Relaxed structures: P63/mmc Hf(10-10) on P213 PtAl(100)

3 cells of Hf(10-10) on 2 of PtAl(100), with [0001] along [010]; the film is strained by +2.0% and −3.0% in the plane and −0.1% along its normal. The learned potential PET-MAD placed the film on the substrate, for up to three pairs of terminations. DFT then relaxed up to 6 Å on each side of the interface, with the rest of the substrate held and the rest of the film rigid, and the same atoms of each slab alone.

The strained slab of P63/mmc Hf(10-10) alone (Hf30), relaxed in r2SCAN+rVV10:
30
Lattice="4.8691 0 0 0 9.7383 0 0 0 25.6" pbc="T T F"
Hf 0.821 2.751 6.879
Hf 0.822 5.999 6.879
Hf 0.822 9.245 6.88
Hf 3.255 1.13 7.75
Hf 3.255 4.376 7.751
Hf 3.255 7.621 7.75
Hf 0.82 1.127 9.591
Hf 0.82 4.373 9.592
Hf 0.82 7.619 9.591
Hf 3.254 2.75 10.487
Hf 3.254 5.996 10.488
Hf 3.253 9.242 10.486
Hf 0.82 2.749 12.363
Hf 0.82 5.995 12.363
Hf 0.82 9.241 12.363
Hf 3.254 1.126 13.248
Hf 3.254 4.372 13.248
Hf 3.254 7.618 13.248
Hf 0.817 1.124 15.099
Hf 0.817 4.37 15.099
Hf 0.817 7.617 15.099
Hf 3.252 2.747 16.017
Hf 3.252 5.993 16.017
Hf 3.252 9.239 16.017
Hf 0.822 2.743 17.819
Hf 0.822 5.989 17.819
Hf 0.822 9.236 17.819
Hf 3.257 1.12 18.719
Hf 3.257 4.367 18.719
Hf 3.257 7.613 18.719
